Relaxed surfaces of PbSnTe2 (R-3m)

Miller indices refer to the conventional cell with roughly a = 4.6 Å, c = 22.4 Å. A slab's termination, or an adsorbate's site, needn't be the most stable one. Unless it was free, the lattice is the bulk crystal's, which may come from another functional.

A (20-25) slab (14 Pb, 14 Sn and 28 Te atoms), relaxed in r2SCAN+rVV10:
56
Lattice="9.0684 0 0 -2.2671 16.1935 0 0 0 26.9912" pbc="T T F"
Sn 0.003 10.353 7.566
Te 2.238 12.234 7.723
Te 6.816 12.225 7.724
Pb -0.019 14.379 8.293
Pb 4.547 14.621 8.356
Te -0.014 0.646 8.53
Te 4.537 0.641 8.526
Sn 6.778 2.696 9.166
Sn 2.284 2.786 9.192
Te -0.001 5.01 9.4
Te 4.528 5.007 9.425
Pb 2.255 7.176 9.996
Pb 6.801 7.207 9.991
Te 4.529 9.575 10.251
Te -0.005 9.564 10.403
Sn 2.327 11.704 10.648
Sn 6.729 11.683 10.647
Te -0.003 13.888 11.302
Te 4.533 13.894 11.282
Pb 2.223 16.147 11.533
Pb -2.229 16.167 11.543
Te 2.266 2.277 12.085
Te 6.799 2.265 12.081
Sn -0.028 4.471 12.332
Sn 4.559 4.494 12.398
Te 2.262 6.624 12.971
Te 6.805 6.64 12.964
Pb 4.512 8.907 13.262
Pb 0.023 8.874 13.729
Te 6.798 11.14 14.027
Te 2.272 11.157 14.02
Sn -0.025 13.286 14.593
Sn 4.562 13.309 14.66
Te 2.269 15.504 14.907
Te 6.804 15.515 14.91
Pb 6.763 1.614 15.448
Pb 2.311 1.634 15.458
Te 0.001 3.886 15.709
Te 4.538 3.893 15.69
Sn 2.207 6.077 16.343
Sn 6.874 6.098 16.344
Te 4.539 8.217 16.588
Te 0.006 8.206 16.74
Pb 2.28 10.604 16.995
Pb 6.802 10.573 17
Te 0.007 12.774 17.566
Te 4.535 12.771 17.592
Sn 2.25 14.994 17.8
Sn 6.825 15.084 17.825
Te 2.265 0.946 18.465
Te 6.815 0.941 18.461
Pb -0.012 3.159 18.635
Pb 4.553 3.401 18.698
Te 2.296 5.546 19.268
Te 6.787 5.555 19.268
Sn 4.532 7.428 19.425

A (1 1 -2 12) slab (8 Pb, 8 Sn and 16 Te atoms), relaxed in r2SCAN+rVV10:
32
Lattice="7.8535 0 0 2.6178 11.7084 0 0 0 24.5506" pbc="T T F"
Te 7.83 3.459 7.26
Te 5.183 9.352 7.308
Sn 1.287 0.698 7.533
Pb 6.561 6.499 7.525
Te 3.857 1.692 8.585
Te 9.13 7.621 8.686
Sn 7.585 10.438 8.69
Pb 2.422 4.611 8.762
Pb 6.596 2.98 9.999
Sn 4.006 8.843 9.958
Te 2.626 11.678 10.101
Te 5.248 5.896 10.187
Pb 2.629 1.182 11.432
Sn 7.9 7.035 11.404
Te 6.567 9.925 11.432
Te 1.315 4.132 11.562
Te 2.612 8.167 12.988
Te 5.213 2.373 13.118
Sn 3.88 5.263 13.147
Pb 9.151 11.116 13.118
Te 1.301 0.62 14.45
Te 6.532 6.402 14.363
Sn 7.774 3.455 14.593
Pb 5.184 9.318 14.552
Pb 9.358 7.687 15.789
Sn 4.195 1.86 15.861
Te 2.65 4.677 15.865
Te 7.923 10.606 15.966
Pb 5.219 5.799 17.026
Sn 2.64 11.6 17.018
Te 6.597 2.946 17.243
Te 3.951 8.839 17.291

A (11-29) slab (14 Pb, 14 Sn and 28 Te atoms), relaxed in r2SCAN+rVV10:
56
Lattice="10.1401 0 0 2.0275 15.5756 0 0 0 26.1087" pbc="T T F"
Sn 10.043 14.426 7.583
Te 6.185 5.879 7.701
Te 7.227 13.649 7.682
Pb 3.326 4.922 8.235
Pb 4.081 12.641 8.32
Te 10.116 4.05 8.403
Te 11.121 11.797 8.409
Sn 7.239 3.369 8.86
Sn 8.043 10.975 9.015
Te 4.064 2.146 9.275
Te 5.081 9.967 9.289
Pb 0.989 1.447 9.716
Pb 2.003 8.961 9.914
Te 9.092 8.068 10.052
Te 8.047 0.224 10.165
Sn 6.196 7.021 10.384
Sn 7.121 14.904 10.398
Te 3.112 6.205 11.002
Te 4.115 13.977 11.004
Pb 10.163 5.267 11.187
Pb 11.188 13.065 11.303
Te 7.05 4.34 11.692
Te 8.079 12.154 11.727
Sn 4.074 3.336 12.028
Sn 5.05 11.166 12.105
Te 1.05 2.475 12.595
Te 2.082 10.246 12.65
Pb 9.065 9.295 12.885
Pb 8.178 1.659 13.224
Te 5.022 0.709 13.459
Te 6.054 8.48 13.514
Sn 4.081 15.364 14.004
Sn 3.03 7.619 14.081
Te 10.194 6.615 14.417
Te 11.192 14.376 14.382
Pb 8.084 13.465 14.806
Pb 7.081 5.688 14.922
Te 3.992 4.75 15.106
Te 5.017 12.554 15.105
Sn 0.908 3.934 15.725
Sn 2.01 11.627 15.711
Te 9.196 10.731 15.944
Te 8.152 2.887 16.056
Pb 5.101 1.994 16.194
Pb 6.115 9.508 16.393
Te 2.023 0.988 16.82
Te 3.04 8.809 16.833
Sn 11.228 15.556 17.094
Sn 10.005 7.586 17.249
Te 7.128 6.905 17.706
Te 8.151 14.733 17.7
Pb 5.05 13.889 17.789
Pb 3.777 6.032 17.873
Te 0.918 5.076 18.407
Te 1.905 12.881 18.426
Sn 9.228 12.104 18.526

A (20-25) slab (14 Pb, 14 Sn and 28 Te atoms), relaxed in r2SCAN+rVV10:
56
Lattice="9.0684 0 0 -2.2671 16.1935 0 0 0 26.9912" pbc="T T F"
Pb -0.004 0.15 7.523
Te 2.229 2.155 7.68
Te 6.814 2.153 7.684
Sn -0.015 4.142 8.238
Sn 4.555 4.484 8.376
Te 2.28 6.582 8.557
Te 6.777 6.587 8.562
Pb 0.019 8.836 9.186
Pb 4.513 8.753 9.177
Te 2.257 11.155 9.413
Te 6.801 11.16 9.377
Sn -0.016 13.207 10.024
Sn 4.537 13.248 10.03
Te 2.263 15.504 10.338
Te 6.795 15.515 10.444
Pb 2.306 1.541 10.676
Pb 6.75 1.523 10.68
Te -0.004 3.848 11.208
Te 4.531 3.861 11.24
Sn 2.223 6.021 11.48
Sn 6.838 6.041 11.5
Te 0 8.199 12.138
Te 4.53 8.19 12.154
Pb 6.772 10.455 12.376
Pb 2.291 10.491 12.453
Te -0.007 12.75 12.938
Te 4.538 12.765 12.934
Sn 2.245 14.913 13.261
Sn 6.824 14.931 13.73
Te 2.274 0.901 14.053
Te 6.798 0.886 14.057
Pb -0.023 3.16 14.538
Pb 4.563 3.196 14.615
Te 6.806 5.461 14.837
Te 2.267 5.452 14.854
Sn 0.044 7.63 15.512
Sn 4.498 7.61 15.492
Te 2.272 9.803 15.783
Te 6.805 9.79 15.751
Pb -0.039 12.11 16.315
Pb 4.586 12.128 16.312
Te 2.274 14.329 16.547
Te 6.806 14.341 16.654
Sn 2.283 0.444 16.967
Sn 6.798 0.403 16.961
Te 0.01 2.496 17.578
Te 4.534 2.491 17.614
Pb 2.248 4.815 17.805
Pb 6.823 4.898 17.815
Te -0.013 7.07 18.434
Te 4.558 7.064 18.429
Sn 6.781 9.167 18.615
Sn 2.282 9.51 18.753
Te 0.038 11.496 19.311
Te 4.522 11.498 19.307
Pb 2.271 13.501 19.468

A (2 0 -2 11) slab (16 Pb, 16 Sn and 32 Te atoms), relaxed in r2SCAN+rVV10:
64
Lattice="9.0684 0 0 -2.2671 20.6568 0 0 0 25.6828" pbc="T T F"
Te 2.231 5.867 7.524
Te 6.83 5.878 7.525
Sn 0.006 7.761 7.491
Pb -0.014 3.719 8.037
Pb 4.543 3.472 8.13
Te 2.278 1.245 8.273
Te 6.787 1.235 8.289
Sn 6.802 19.676 8.806
Sn 2.248 19.803 8.794
Te 4.54 17.456 8.939
Te -0.009 17.466 8.965
Pb 2.197 15.274 9.497
Pb 6.844 15.33 9.485
Te 0.002 12.936 9.743
Te 4.532 12.962 9.76
Sn 2.326 10.908 10.126
Sn 6.697 10.855 10.137
Te 4.53 8.589 10.339
Te -0.001 8.531 10.368
Pb 2.313 6.343 10.557
Pb 6.737 6.366 10.552
Te -0.002 4.004 11.082
Te 4.535 3.984 11.099
Sn 6.834 1.835 11.225
Sn 2.223 1.857 11.189
Te 6.803 20.245 11.69
Te 2.262 20.259 11.705
Pb 4.508 18.043 11.972
Pb 0.018 18.02 12.166
Te 2.276 15.663 12.566
Te 6.792 15.67 12.566
Sn -0.013 13.437 12.8
Sn 4.547 13.443 12.883
Te 2.258 11.217 13.117
Te 6.81 11.21 13.116
Pb 4.516 8.86 13.517
Pb 0.026 8.836 13.711
Te 2.272 6.621 13.978
Te 6.799 6.635 13.993
Sn -0.033 4.388 14.458
Sn 4.578 4.366 14.493
Te 2.267 2.239 14.584
Te 6.803 2.219 14.601
Pb -2.203 20.513 15.131
Pb 2.221 20.536 15.126
Te 0.004 18.29 15.344
Te 4.535 18.349 15.315
Sn 6.906 16.025 15.545
Sn 2.208 15.972 15.557
Te 0.003 13.918 15.923
Te 4.532 13.944 15.94
Pb 6.758 11.55 16.197
Pb 2.337 11.606 16.186
Te -0.006 9.424 16.744
Te 4.543 9.414 16.718
Sn 2.286 7.076 16.889
Sn 6.801 7.204 16.876
Te 0.015 4.988 17.394
Te 4.523 4.978 17.409
Pb 6.815 2.504 17.645
Pb 2.258 2.751 17.552
Te -0.029 0.345 18.158
Te 4.57 0.356 18.159
Sn 4.529 19.119 18.192

A (2 1 -3 13) slab (20 Pb, 20 Sn and 40 Te atoms), relaxed in r2SCAN+rVV10:
80
Lattice="11.9964 0 0 -5.1413 19.6176 0 0 0 25.6261" pbc="T T F"
Sn 7.027 11.132 7.541
Te 8.471 8.595 7.571
Te 5.917 18.431 7.582
Te -0.051 3.11 7.994
Pb 10.406 5.842 8.033
Te -2.659 12.85 8.024
Pb 7.611 15.923 7.968
Sn 1.401 0.4 8.449
Sn -1.077 10.193 8.469
Te 0.814 7.57 8.624
Te -1.788 17.372 8.62
Pb 2.424 4.734 8.979
Te 4.309 2.103 9.15
Te 1.746 11.919 9.104
Pb 0.003 14.72 9.064
Sn 3.447 9.265 9.619
Sn 0.837 19.227 9.645
Te 5.127 6.629 9.768
Te 2.534 16.424 9.78
Pb 6.649 3.82 10.104
Pb 4.064 13.748 10.131
Te 8.507 1.165 10.257
Te 5.975 10.958 10.312
Sn 7.602 8.223 10.426
Sn 5.038 18.188 10.358
Pb 11.117 2.909 10.936
Te 9.422 5.665 10.877
Te 6.82 15.475 10.881
Pb 8.592 12.817 11.041
Te -1.73 9.988 11.343
Te 0.82 0.183 11.352
Sn -0.03 7.324 11.531
Sn -2.624 17.152 11.489
Te 1.699 4.686 11.93
Pb 0.793 11.755 12.021
Te -0.853 14.51 11.952
Pb 3.348 1.954 12.216
Te 2.582 9.025 12.461
Te -0.023 18.822 12.48
Sn 4.245 6.33 12.753
Sn 1.753 16.207 12.874
Te 6.021 3.715 13.146
Te 3.416 13.512 13.165
Pb 7.791 0.965 13.41
Pb 5.205 10.782 13.605
Te 6.851 8.027 13.674
Te 4.299 17.851 13.696
Sn 8.623 5.385 14.137
Sn 6.028 15.213 14.095
Te 10.32 2.737 14.274
Te 7.728 12.549 14.283
Pb 9.402 9.72 14.585
Pb 0.023 0.01 14.69
Te -0.822 7.062 14.745
Te -3.424 16.872 14.75
Sn -1.604 14.314 15.2
Sn 0.96 4.349 15.268
Te 0.024 11.579 15.314
Te 2.632 1.754 15.369
Pb 1.934 8.789 15.496
Pb -0.651 18.717 15.522
Te 3.464 6.113 15.846
Te 0.871 15.908 15.858
Sn 5.162 3.31 15.981
Sn 2.552 13.272 16.007
Te 6.831 0.817 16.476
Te 4.252 10.618 16.523
Pb 5.995 7.817 16.563
Pb 3.574 17.803 16.647
Te 7.787 5.165 17.006
Te 5.184 14.967 17.002
Sn 9.739 2.52 17.178
Sn 7.076 12.344 17.157
Te 8.657 9.687 17.602
Pb 7.589 16.695 17.593
Te 6.049 19.427 17.632
Pb -1.613 6.614 17.658
Te 0.081 4.106 18.044
Sn -1.029 11.405 18.085
Te -2.473 13.942 18.055

A (01-12) slab (8 Pb, 8 Sn and 16 Te atoms), relaxed in r2SCAN+rVV10:
32
Lattice="7.8551 0 0 0 9.0684 0 0 0 29.229" pbc="T T F"
Pb 6.61 2.288 7.543
Sn 2.669 9.046 7.608
Te 3.934 2.256 9.018
Te 0.087 0.007 9.052
Te 0.009 4.51 9.088
Te 3.83 6.817 9.059
Sn 1.187 2.351 10.868
Pb 5.129 9.005 10.907
Pb 5.382 4.571 10.966
Sn 1.469 6.772 10.955
Te 2.56 4.536 12.746
Te 2.566 9.048 12.745
Te 6.618 2.264 12.767
Te 6.596 6.809 12.814
Sn -0.001 4.527 14.562
Pb 3.936 6.809 14.578
Pb 3.923 2.275 14.651
Sn 0.004 9.061 14.667
Te 1.262 2.275 16.415
Te 5.298 0.001 16.483
Te 5.292 4.514 16.484
Te 1.24 6.799 16.462
Pb 2.476 0.037 18.263
Sn 6.39 2.238 18.274
Pb 2.73 4.471 18.322
Sn 6.671 6.885 18.361
Te 7.849 9.044 20.141
Te 4.028 2.282 20.17
Te 7.771 4.541 20.177
Te 3.924 6.79 20.211
Sn 5.189 4.512 21.621
Pb 1.248 6.822 21.686

A (11-29) slab (14 Pb, 14 Sn and 28 Te atoms), relaxed in r2SCAN+rVV10:
56
Lattice="10.1401 0 0 2.0275 15.5756 0 0 0 26.1087" pbc="T T F"
Pb 12.121 15.509 7.526
Te 9.234 14.708 7.594
Te 8.142 6.936 7.702
Sn 5.405 6.052 8.212
Sn 6.056 13.688 8.35
Te 2.029 5.132 8.453
Te 3.089 12.834 8.489
Pb 9.214 4.346 8.937
Pb 10.051 12.028 8.992
Te 5.988 3.3 9.172
Te 7.013 11.058 9.199
Sn 2.991 2.596 9.618
Sn 3.983 10.038 9.911
Te 10.142 1.291 10.211
Te 11.188 9.106 10.16
Pb 7.108 0.406 10.38
Pb 8.164 8.114 10.472
Te 5.037 7.282 10.941
Te 6.046 15.041 10.944
Sn 2.004 6.298 11.148
Sn 3.047 14.147 11.277
Te 9.145 5.399 11.819
Te 10.18 13.22 11.801
Pb 6.083 4.423 12.076
Pb 7.095 12.267 12.113
Te 2.982 3.519 12.457
Te 4.025 11.316 12.544
Sn 11.12 10.346 12.902
Sn 10.176 2.721 13.207
Te 7.131 1.751 13.565
Te 8.174 9.549 13.651
Pb 4.062 0.8 13.996
Pb 5.074 8.644 14.033
Te 2.012 7.669 14.289
Te 3.004 15.423 14.308
Sn 10.137 14.496 14.832
Sn 9.152 6.769 14.961
Te 6.119 5.786 15.168
Te 7.138 13.602 15.165
Pb 2.992 4.953 15.636
Pb 4.048 12.661 15.728
Te 10.108 3.961 15.949
Te 11.154 11.777 15.898
Sn 7.174 3.029 16.198
Sn 8.165 10.471 16.49
Te 4.143 2.01 16.91
Te 5.169 9.767 16.937
Pb 1.106 1.039 17.117
Pb 1.943 8.721 17.171
Te 8.067 0.233 17.62
Te 9.128 7.935 17.656
Sn 7.128 14.955 17.758
Sn 5.751 7.016 17.897
Te 3.014 6.131 18.406
Te 3.95 13.934 18.515
Pb 11.203 13.134 18.582

A (2 0 -2 11) slab (16 Pb, 16 Sn and 32 Te atoms), relaxed in r2SCAN+rVV10:
64
Lattice="9.0684 0 0 -2.2671 20.6568 0 0 0 25.6828" pbc="T T F"
Pb 6.805 20.467 7.484
Te -0.016 18.488 7.619
Te 4.537 18.496 7.619
Sn 2.287 16.085 8.146
Sn 6.79 16.459 8.064
Te 0.015 14.007 8.196
Te 4.514 13.992 8.212
Pb 6.819 11.715 8.797
Pb 2.25 11.812 8.772
Te -0.009 9.403 9.044
Te 4.539 9.407 9.02
Sn 2.195 7.281 9.503
Sn 6.85 7.357 9.497
Te 0.003 5.021 9.655
Te 4.531 5.051 9.675
Pb 2.31 2.912 10.139
Pb 6.742 2.875 10.142
Te -0.003 0.5 10.433
Te 4.53 0.508 10.406
Sn 0.05 19.027 10.54
Sn 4.471 19.047 10.535
Te 2.267 16.752 11.009
Te 6.798 16.768 11.017
Pb -0.046 14.526 11.22
Pb 4.573 14.507 11.256
Te 2.267 12.197 11.782
Te 6.8 12.187 11.78
Sn 4.505 10.059 11.938
Sn 0.02 10.062 12.161
Te 2.264 7.774 12.455
Te 6.802 7.785 12.462
Pb -0.017 5.468 12.834
Pb 4.552 5.48 12.849
Te 2.27 3.174 13.228
Te 6.8 3.163 13.221
Sn 4.514 0.886 13.521
Sn 0.029 0.889 13.744
Te 0 19.408 13.9
Te 4.536 19.418 13.903
Pb 6.763 17.098 14.427
Pb 2.313 17.079 14.463
Te 4.538 14.836 14.666
Te 0 14.853 14.674
Sn 2.217 12.578 15.143
Sn 6.865 12.558 15.148
Te 4.537 10.448 15.25
Te 0.005 10.439 15.277
Pb 2.224 8.036 15.543
Pb 6.861 8.073 15.541
Te 0.003 5.897 16.008
Te 4.532 5.927 16.027
Sn 6.753 3.591 16.186
Sn 2.339 3.667 16.18
Te 4.543 1.545 16.639
Te -0.005 1.541 16.663
Pb 0.017 19.792 16.911
Pb 4.517 19.889 16.886
Sn -0.02 15.52 17.537
Te 2.252 17.598 17.486
Te 6.822 17.612 17.471
Sn 4.546 15.146 17.619
Te 2.283 13.117 18.064
Te 6.799 13.109 18.064
Pb 4.531 11.138 18.199

A (1 2 -3 14) slab (10 Pb, 10 Sn and 20 Te atoms), relaxed in r2SCAN+rVV10:
40
Lattice="10.1401 0 0 0 11.9964 0 0 0 25.1786" pbc="T T F"
Te 2.109 0.127 7.237
Pb 9.402 11.198 7.888
Sn 3.961 5.059 8.059
Te 6.061 10.37 8.206
Te 1.146 4.326 8.295
Sn 3.159 9.798 8.732
Pb 8.174 3.383 9.036
Te 5.05 2.608 9.289
Te 0.028 8.591 9.304
Sn 2.048 1.7 9.693
Pb 7.08 7.949 9.79
Te 9.161 0.903 10.434
Te 4.011 6.816 10.401
Sn 1.084 5.919 10.826
Pb 6.066 11.866 10.864
Te 2.991 11.112 11.415
Te 8.192 5.088 11.517
Sn 0.06 10.062 11.891
Pb 5.07 4.256 11.979
Te 7.131 9.342 12.512
Te 2.003 3.511 12.667
Pb 4.064 8.598 13.2
Sn 9.074 2.791 13.288
Te 0.942 7.765 13.662
Te 6.143 1.741 13.764
Pb 3.068 0.988 14.314
Sn 8.05 6.934 14.353
Te 10.113 11.95 14.744
Te 5.123 6.037 14.777
Pb 2.054 4.904 15.388
Sn 7.085 11.153 15.486
Te 9.106 4.262 15.874
Te 4.084 10.246 15.89
Pb 0.96 9.47 16.142
Sn 5.974 3.056 16.447
Te 7.988 8.528 16.883
Te 3.072 2.484 16.973
Sn 5.173 7.794 17.119
Pb 9.872 1.655 17.291
Te 7.024 0.73 17.942

A (2 1 -3 10) slab (18 Pb, 18 Sn and 36 Te atoms), relaxed in r2SCAN+rVV10:
72
Lattice="9.0698 0 0 -4.5335 23.5606 0 0 0 25.5273" pbc="T T F"
Sn -0.01 1.948 7.538
Pb 2.248 13.715 7.49
Te 6.9 3.866 7.83
Te 4.573 15.638 7.789
Te 2.243 3.804 7.869
Te -0.016 15.626 7.851
Sn 0.04 5.854 8.558
Pb 2.291 17.651 8.559
Pb 4.476 6.132 8.659
Sn -2.389 17.928 8.672
Te 6.85 8.288 9.007
Te 2.25 8.29 9.1
Te -0.048 20.047 9.103
Te 4.592 20.089 9.056
Sn -0.022 10.302 9.798
Pb 4.533 10.316 9.822
Sn -2.248 22.053 9.794
Pb 2.209 22.165 9.829
Te -2.197 12.592 10.242
Te 4.507 0.812 10.349
Te 0.035 0.869 10.303
Te 2.23 12.619 10.334
Sn 2.336 2.967 10.732
Sn -0.069 14.748 10.7
Pb 4.608 14.729 10.721
Pb 6.749 2.995 10.8
Te -2.222 17.007 11.447
Te 0.066 5.212 11.453
Te 4.48 5.215 11.521
Te 2.225 16.965 11.526
Pb 6.831 7.361 11.97
Sn 0.043 19.092 11.967
Sn 2.272 7.358 12.14
Pb 4.495 19.116 12.168
Te 0.043 9.608 12.716
Te -2.236 21.399 12.709
Te 4.506 9.579 12.819
Te 2.226 21.37 12.811
Sn 4.531 0.059 13.387
Pb -2.225 11.862 13.359
Pb 9.042 0.056 13.557
Sn 2.226 11.886 13.56
Te 2.323 2.202 14.006
Te 0.045 14.013 14.002
Te 6.737 2.205 14.075
Te 4.492 13.971 14.08
Pb 0.055 4.423 14.727
Sn 4.467 4.45 14.795
Pb -2.339 16.249 14.807
Sn 2.338 16.23 14.827
Te 6.768 6.548 15.225
Te 2.296 6.606 15.179
Te 0.039 18.359 15.194
Te 4.467 18.386 15.285
Pb 0.06 8.813 15.698
Sn 4.518 8.925 15.733
Pb -2.264 20.661 15.706
Sn 2.292 20.675 15.729
Te 2.318 10.931 16.424
Te 0.02 22.688 16.427
Te 6.748 10.889 16.471
Te 4.489 22.689 16.52
Pb 2.327 1.285 16.869
Sn 4.658 13.05 16.855
Sn 6.764 1.563 16.969
Pb -0.021 13.327 16.968
Te -0.097 3.552 17.698
Te 4.561 3.613 17.658
Te -2.303 15.34 17.738
Te 2.285 15.352 17.676
Sn 6.813 5.47 17.989
Pb 0.021 17.263 18.037

A (11-26) slab (14 Pb, 14 Sn and 28 Te atoms), relaxed in r2SCAN+rVV10:
56
Lattice="9.0698 0 0 -4.5335 15.0385 0 0 0 27.9546" pbc="T T F"
Sn 2.242 7.398 7.589
Pb 4.533 14.906 7.55
Te 2.251 13.045 8.123
Te 0.022 5.599 8.201
Te 4.437 5.579 8.159
Te -2.237 13.092 8.204
Sn 2.247 3.747 9.123
Pb 4.528 11.212 9.14
Pb 6.794 3.465 9.347
Sn -0.024 10.99 9.344
Te 4.47 1.369 10.001
Te -2.225 8.906 10.082
Te 0.015 1.405 10.178
Te 2.211 8.9 10.15
Sn -0.095 6.876 10.973
Sn -2.192 14.339 10.979
Pb 2.182 14.396 10.953
Pb 4.589 6.809 11.072
Te 2.207 4.739 11.944
Te -0.049 12.253 11.972
Te 4.562 12.292 12.027
Te 6.853 4.767 12.051
Pb 4.486 2.654 12.782
Sn -2.319 10.16 12.796
Sn 0.023 2.623 13.125
Pb 2.318 10.195 13.13
Te -0.054 8.191 13.943
Te 2.228 0.671 13.956
Te 6.844 0.696 13.999
Te 4.593 8.216 14.012
Pb 2.221 6.211 14.824
Sn 4.516 13.783 14.829
Sn 6.858 6.246 15.158
Pb 0.053 13.753 15.173
Te -0.023 4.114 15.927
Te -2.314 11.639 15.904
Te 4.588 4.153 15.982
Te 2.333 11.667 16.011
Pb -0.05 9.598 16.882
Pb 2.357 2.011 17.001
Sn 6.731 2.067 16.976
Sn 4.634 9.53 16.981
Te 2.328 7.507 17.805
Te 4.524 15.001 17.776
Te 6.764 7.501 17.873
Te 4.603 -0.001 17.954
Sn 4.563 5.416 18.611
Pb -2.254 12.941 18.607
Pb 0.011 5.194 18.814
Sn 2.293 12.66 18.831
Te 6.776 3.314 19.75
Te 2.289 3.361 19.832
Te 0.102 10.828 19.795
Te 4.517 10.808 19.754
Pb 0.006 1.5 20.404
Sn 2.297 9.008 20.366

A (2 1 -3 13) slab (20 Pb, 20 Sn and 40 Te atoms), relaxed in r2SCAN+rVV10:
80
Lattice="11.9964 0 0 -5.1413 19.6176 0 0 0 25.6261" pbc="T T F"
Te -0.866 7.132 7.502
Te -3.544 16.945 7.473
Pb -5.002 19.569 7.493
Sn 0.76 4.743 7.931
Te 2.523 1.696 8.069
Te -0.09 11.569 8.094
Sn -1.58 14.229 8.071
Te 3.366 6.07 8.538
Pb 1.498 8.806 8.455
Pb -1.084 18.569 8.463
Te 0.8 15.851 8.594
Sn 2.363 13.118 9.023
Sn 5.105 3.485 9.061
Te 6.856 0.742 9.209
Te 4.277 10.573 9.224
Pb 5.962 7.972 9.641
Te 7.63 5.103 9.679
Te 5.092 14.907 9.708
Pb 3.437 17.641 9.675
Sn 9.133 2.496 10.07
Sn 6.582 12.21 10.081
Te 8.522 9.628 10.337
Pb -1.804 6.934 10.368
Pb 7.598 16.61 10.403
Te 5.959 19.417 10.357
Te -0.015 4.167 10.763
Te -2.569 13.962 10.831
Sn 1.736 1.563 10.95
Sn -0.912 11.286 10.933
Te 0.821 8.655 11.424
Te -1.741 18.453 11.437
Pb 2.501 5.936 11.535
Pb -0.047 15.725 11.627
Te 4.271 3.185 11.859
Te 1.684 12.972 11.899
Sn 5.897 0.506 12.043
Sn 3.326 10.328 12.252
Te 5.115 7.68 12.586
Te 2.564 17.482 12.617
Pb 4.251 14.714 12.755
Pb 6.888 4.981 12.871
Te 8.576 2.213 13.01
Te 6.024 12.016 13.04
Sn 7.813 9.367 13.374
Sn 5.243 19.189 13.583
Te 9.456 6.724 13.727
Te 6.868 16.51 13.767
Pb -0.809 3.97 13.999
Pb -3.358 13.759 14.091
Te 0.885 1.242 14.189
Te -1.677 11.04 14.202
Sn 0.055 8.409 14.694
Sn -2.593 18.132 14.677
Te 1.712 5.733 14.795
Te -0.842 15.528 14.863
Pb 3.542 3.085 15.224
Te 5.18 0.278 15.269
Te 2.617 10.067 15.289
Pb 0.947 12.761 15.259
Sn 4.557 7.485 15.545
Sn 2.006 17.199 15.557
Te 6.047 4.788 15.918
Te 3.509 14.592 15.948
Pb 7.703 2.054 15.951
Pb 5.177 11.724 15.985
Te 6.863 9.122 16.402
Te 4.283 18.954 16.417
Sn 8.777 6.577 16.603
Sn 6.035 16.211 16.565
Te 10.339 3.844 17.032
Te 7.774 13.625 17.088
Pb 0.227 1.126 17.163
Pb -2.355 10.889 17.171
Te -0.767 8.126 17.533
Sn 0.723 5.466 17.555
Te -3.38 17.999 17.557
Sn -1.616 14.952 17.695
Pb 4.145 0.126 18.133
Te 0.01 12.563 18.124
Te 2.688 2.75 18.153
